Relaxed surfaces of BaPtSi3 (I4mm)

Miller indices refer to the conventional cell with roughly a = 4.4 Å, c = 10.0 Å. A slab's termination, or an adsorbate's site, needn't be the most stable one. Unless it was free, the lattice is the bulk crystal's, which may come from another functional.

A (100) slab (4 Ba, 4 Pt and 12 Si atoms), relaxed in r2SCAN:
20
Lattice="4.4245 0 0 0 10.0793 0 0 0 22.4368" pbc="T T F"
Ba 0 10.042 7.684
Si 2.212 7.433 7.904
Si 2.212 2.565 8.049
Si 0 6.109 7.995
Pt 0 3.646 8.118
Si 2.212 1.058 10.045
Si 0 2.426 10.124
Si 0 7.498 10.057
Pt 2.212 8.566 10.088
Ba 2.212 5.045 10.213
Ba 0 0.005 12.224
Pt 0 3.526 12.349
Si 2.212 7.465 12.313
Si 2.212 2.458 12.38
Si 0 6.098 12.391
Pt 2.212 8.685 14.318
Si 2.212 1.069 14.442
Si 0 7.605 14.388
Si 0 2.394 14.533
Ba 2.212 5.003 14.753

A (100) slab with H added as an adsorbate (8 Ba, 1 H, 8 Pt and 24 Si atoms), relaxed in r2SCAN with the first 20 atoms held:
41
Lattice="8.8491 0 0 0 10.0793 0 0 0 22.4368" pbc="T T F"
Ba 0 10.042 6.434
Ba 4.425 10.042 6.434
Si 0 6.109 6.745
Si 4.425 6.109 6.745
Si 2.212 7.433 6.654
Si 6.637 7.433 6.654
Si 2.212 2.565 6.799
Si 6.637 2.565 6.799
Pt 0 3.646 6.868
Pt 4.425 3.646 6.868
Si 2.212 1.058 8.795
Si 6.637 1.058 8.795
Si 0 7.498 8.807
Si 4.425 7.498 8.807
Pt 2.212 8.566 8.838
Pt 6.637 8.566 8.838
Si 0 2.426 8.874
Si 4.425 2.426 8.874
Ba 2.212 5.045 8.963
Ba 6.637 5.045 8.963
Ba 0 0.008 10.983
Ba 4.425 10.074 10.966
Si 2.226 2.463 11.118
Si 6.623 2.463 11.118
Pt 0 3.515 11.121
Pt 4.425 3.533 11.099
Si 4.425 6.108 11.138
Si 2.195 7.463 11.063
Si 6.654 7.463 11.063
Si 0 6.089 11.163
Si 0 7.6 13.143
Pt 2.221 8.694 13.063
Pt 6.628 8.694 13.063
Si 2.261 1.068 13.203
Si 6.588 1.068 13.203
Si 0 2.342 13.235
Si 4.425 7.591 13.161
Si 4.425 2.384 13.26
Ba 2.219 5.04 13.479
Ba 6.63 5.04 13.479
H 0 3.277 14.472

A (100) slab with H added as an adsorbate (8 Ba, 1 H, 8 Pt and 24 Si atoms), relaxed in r2SCAN with the first 20 atoms held:
41
Lattice="8.8491 0 0 0 10.0793 0 0 0 22.4368" pbc="T T F"
Ba 0 10.042 6.434
Ba 4.425 10.042 6.434
Si 0 6.109 6.745
Si 4.425 6.109 6.745
Si 2.212 7.433 6.654
Si 6.637 7.433 6.654
Si 2.212 2.565 6.799
Si 6.637 2.565 6.799
Pt 0 3.646 6.868
Pt 4.425 3.646 6.868
Si 2.212 1.058 8.795
Si 6.637 1.058 8.795
Si 0 7.498 8.807
Si 4.425 7.498 8.807
Pt 2.212 8.566 8.838
Pt 6.637 8.566 8.838
Si 0 2.426 8.874
Si 4.425 2.426 8.874
Ba 2.212 5.045 8.963
Ba 6.637 5.045 8.963
Ba 0 0.043 10.962
Si 2.122 7.444 11.049
Si 6.725 7.445 11.05
Ba 4.424 10.077 10.985
Si 2.219 2.466 11.138
Si 6.63 2.465 11.138
Pt 0 3.52 11.097
Pt 4.424 3.537 11.102
Si 4.423 6.093 11.111
Si 8.847 6.054 11.149
Pt 2.199 8.683 13.046
Pt 6.647 8.684 13.047
Si 8.847 7.622 13.095
Si 4.423 7.678 13.137
Si 2.197 1.083 13.203
Si 6.649 1.084 13.204
Si 4.423 2.404 13.286
Si 8.848 2.415 13.315
Ba 2.198 5.009 13.488
Ba 6.647 5.009 13.489
H 4.423 6.502 14.155

A (100) slab with CO added as an adsorbate (8 Ba, 1 C, 1 O, 8 Pt and 24 Si atoms), relaxed in r2SCAN with the first 20 atoms held:
42
Lattice="8.8491 0 0 0 10.0793 0 0 0 22.4368" pbc="T T F"
Ba 0 10.042 6.434
Ba 4.425 10.042 6.434
Si 0 6.109 6.745
Si 4.425 6.109 6.745
Si 2.212 7.433 6.654
Si 6.637 7.433 6.654
Si 2.212 2.565 6.799
Si 6.637 2.565 6.799
Pt 0 3.646 6.868
Pt 4.425 3.646 6.868
Si 2.212 1.058 8.795
Si 6.637 1.058 8.795
Si 0 7.498 8.807
Si 4.425 7.498 8.807
Pt 2.212 8.566 8.838
Pt 6.637 8.566 8.838
Si 0 2.426 8.874
Si 4.425 2.426 8.874
Ba 2.212 5.045 8.963
Ba 6.637 5.045 8.963
Ba 4.427 0.002 10.973
Ba 8.847 0.002 10.973
Si 6.637 2.482 11.046
Si 2.212 2.458 11.125
Pt 4.427 3.524 11.098
Pt 8.847 3.524 11.098
Si 0.01 6.096 11.127
Si 4.414 6.096 11.127
Si 2.213 7.461 11.057
Si 6.637 7.505 11.12
Si 6.636 1.127 13.104
Si 0.064 7.549 13.099
Si 4.361 7.549 13.099
Pt 2.213 8.692 13.07
Si 2.212 1.06 13.188
Si 0.002 2.387 13.292
Si 4.423 2.387 13.293
Pt 6.637 8.65 13.266
Ba 2.212 4.969 13.498
Ba 6.637 4.986 13.495
C 6.639 8.877 15.159
O 6.64 8.957 16.304

A (100) slab with CO added as an adsorbate (8 Ba, 1 C, 1 O, 8 Pt and 24 Si atoms), relaxed in r2SCAN with the first 20 atoms held:
42
Lattice="8.8491 0 0 0 10.0793 0 0 0 22.4368" pbc="T T F"
Ba 0 10.042 6.434
Ba 4.425 10.042 6.434
Si 0 6.109 6.745
Si 4.425 6.109 6.745
Si 2.212 7.433 6.654
Si 6.637 7.433 6.654
Si 2.212 2.565 6.799
Si 6.637 2.565 6.799
Pt 0 3.646 6.868
Pt 4.425 3.646 6.868
Si 2.212 1.058 8.795
Si 6.637 1.058 8.795
Si 0 7.498 8.807
Si 4.425 7.498 8.807
Pt 2.212 8.566 8.838
Pt 6.637 8.566 8.838
Si 0 2.426 8.874
Si 4.425 2.426 8.874
Ba 2.212 5.045 8.963
Ba 6.637 5.045 8.963
Ba 4.422 0.043 10.956
Si 6.472 7.451 11.04
Ba 8.846 10.072 10.97
Si 2.211 2.459 11.113
Si 6.647 2.464 11.133
Pt 0.01 3.523 11.105
Pt 4.428 3.511 11.099
Si 4.405 6.036 11.142
Si 2.29 7.459 11.052
Si 0.035 6.079 11.155
Pt 6.587 8.698 13.05
Si 4.446 7.602 13.065
Si 8.701 7.632 13.124
Pt 2.226 8.666 13.134
Si 2.238 1.073 13.177
Si 6.637 1.07 13.193
Si 4.437 2.383 13.31
Si 8.845 2.383 13.301
Ba 6.627 4.97 13.503
Ba 2.239 4.94 13.561
C 1.22 7.556 14.503
O 1.512 7.07 15.561

A (110) slab with H added as an adsorbate (6 Ba, 1 H, 6 Pt and 18 Si atoms), relaxed in r2SCAN with the first 18 atoms held:
31
Lattice="6.2572 0 0 0 10.0793 0 0 0 25.1858" pbc="T T F"
Si 1.218 7.493 7.079
Si 5.039 7.493 7.079
Ba 3.129 0.131 7.919
Ba 0 4.637 7.956
Pt 3.129 6.485 8.21
Si 0 9.156 8.25
Si 3.129 4.009 8.412
Pt 0 1.413 8.623
Si 1.514 7.662 9.722
Si 4.743 7.662 9.722
Si 1.685 2.642 9.796
Si 4.573 2.642 9.796
Ba 0 0.113 11.325
Pt 0 6.562 11.293
Si 3.129 9.077 11.252
Pt 3.129 1.522 11.393
Si 0 4.037 11.434
Ba 3.129 5.152 11.361
Si 1.503 7.696 12.824
Si 4.755 7.696 12.824
Si 1.622 2.639 12.955
Si 4.635 2.639 12.955
Pt 3.129 6.475 14.058
Si 0 9.091 14.251
Si 3.129 4.146 14.425
Pt 0 1.468 14.468
Ba 0 5.202 14.737
Ba 3.129 9.721 14.693
Si 1.908 2.471 15.587
Si 4.349 2.471 15.587
H 0 8.292 15.56

A (110) slab with H added as an adsorbate (6 Ba, 1 H, 6 Pt and 18 Si atoms), relaxed in r2SCAN with the first 18 atoms held:
31
Lattice="6.2572 0 0 0 10.0793 0 0 0 25.1858" pbc="T T F"
Si 1.218 7.493 7.079
Si 5.039 7.493 7.079
Ba 3.129 0.131 7.919
Ba 0 4.637 7.956
Pt 3.129 6.485 8.21
Si 0 9.156 8.25
Si 3.129 4.009 8.412
Pt 0 1.413 8.623
Si 1.514 7.662 9.722
Si 4.743 7.662 9.722
Si 1.685 2.642 9.796
Si 4.573 2.642 9.796
Ba 0 0.113 11.325
Pt 0 6.562 11.293
Si 3.129 9.077 11.252
Pt 3.129 1.522 11.393
Si 0 4.037 11.434
Ba 3.129 5.152 11.361
Si 4.688 2.653 12.898
Si 1.449 7.694 12.878
Si 4.78 7.696 12.865
Si 1.642 2.593 13.026
Pt 3.117 6.457 14.061
Si 6.236 9.082 14.248
Pt 6.189 1.48 14.493
Si 3.124 4.106 14.459
Ba 6.235 5.187 14.732
Ba 3.101 9.735 14.694
Si 4.316 2.449 15.738
Si 1.814 2.522 15.659
H 4.615 3.172 17.033

A (110) slab with CO added as an adsorbate (6 Ba, 1 C, 1 O, 6 Pt and 18 Si atoms), relaxed in r2SCAN with the first 18 atoms held:
32
Lattice="6.2572 0 0 0 10.0793 0 0 0 25.1858" pbc="T T F"
Si 1.218 7.493 7.079
Si 5.039 7.493 7.079
Ba 3.129 0.131 7.919
Ba 0 4.637 7.956
Pt 3.129 6.485 8.21
Si 0 9.156 8.25
Si 3.129 4.009 8.412
Pt 0 1.413 8.623
Si 1.514 7.662 9.722
Si 4.743 7.662 9.722
Si 1.685 2.642 9.796
Si 4.573 2.642 9.796
Ba 0 0.113 11.325
Pt 0 6.562 11.293
Si 3.129 9.077 11.252
Pt 3.129 1.522 11.393
Si 0 4.037 11.434
Ba 3.129 5.152 11.361
Si 1.599 2.618 12.94
Si 4.658 2.618 12.94
Si 1.499 7.633 12.908
Si 4.758 7.633 12.908
Si 0 9.045 14.231
Si 3.129 4.133 14.33
Pt 3.129 6.521 14.431
Pt 0 1.453 14.468
Ba 3.129 9.776 14.681
Ba 0 5.22 14.842
Si 1.917 2.512 15.563
Si 4.34 2.512 15.563
C 3.135 6.835 16.298
O 3.141 7.012 17.444

A (110) slab with CO added as an adsorbate (6 Ba, 1 C, 1 O, 6 Pt and 18 Si atoms), relaxed in r2SCAN with the first 18 atoms held:
32
Lattice="6.2572 0 0 0 10.0793 0 0 0 25.1858" pbc="T T F"
Si 1.218 7.493 7.079
Si 5.039 7.493 7.079
Ba 3.129 0.131 7.919
Ba 0 4.637 7.956
Pt 3.129 6.485 8.21
Si 0 9.156 8.25
Si 3.129 4.009 8.412
Pt 0 1.413 8.623
Si 1.514 7.662 9.722
Si 4.743 7.662 9.722
Si 1.685 2.642 9.796
Si 4.573 2.642 9.796
Ba 0 0.113 11.325
Pt 0 6.562 11.293
Si 3.129 9.077 11.252
Pt 3.129 1.522 11.393
Si 0 4.037 11.434
Ba 3.129 5.152 11.361
Si 1.574 2.622 12.9
Si 4.683 2.623 12.899
Si 1.479 7.698 12.879
Si 4.778 7.698 12.879
Pt 3.129 6.413 14.066
Si 0 9.097 14.226
Pt 0 1.468 14.477
Si 3.129 4.078 14.517
Ba 0 5.234 14.734
Ba 3.128 9.553 15.048
Si 1.788 2.496 15.678
Si 4.469 2.495 15.679
C 3.128 1.727 16.781
O 3.128 0.681 17.454

A (110) slab (6 Ba, 6 Pt and 18 Si atoms), relaxed in r2SCAN with the first 18 atoms held:
30
Lattice="6.2572 0 0 0 10.0793 0 0 0 25.1858" pbc="T T F"
Si 1.218 7.493 7.079
Si 5.039 7.493 7.079
Ba 3.129 0.131 7.919
Ba 0 4.637 7.956
Pt 3.129 6.485 8.21
Si 0 9.156 8.25
Si 3.129 4.009 8.412
Pt 0 1.413 8.623
Si 1.514 7.662 9.722
Si 4.743 7.662 9.722
Si 1.685 2.642 9.796
Si 4.573 2.642 9.796
Ba 0 0.113 11.325
Pt 0 6.562 11.293
Si 3.129 9.077 11.252
Pt 3.129 1.522 11.393
Si 0 4.037 11.434
Ba 3.129 5.152 11.361
Si 1.455 7.688 12.876
Si 4.803 7.688 12.876
Si 1.618 2.619 12.962
Si 4.639 2.619 12.962
Pt 3.129 6.456 14.062
Si 0 9.052 14.264
Si 3.129 4.121 14.429
Pt 0 1.444 14.477
Ba 3.129 9.675 14.732
Ba 0 5.175 14.754
Si 1.914 2.455 15.602
Si 4.344 2.456 15.601
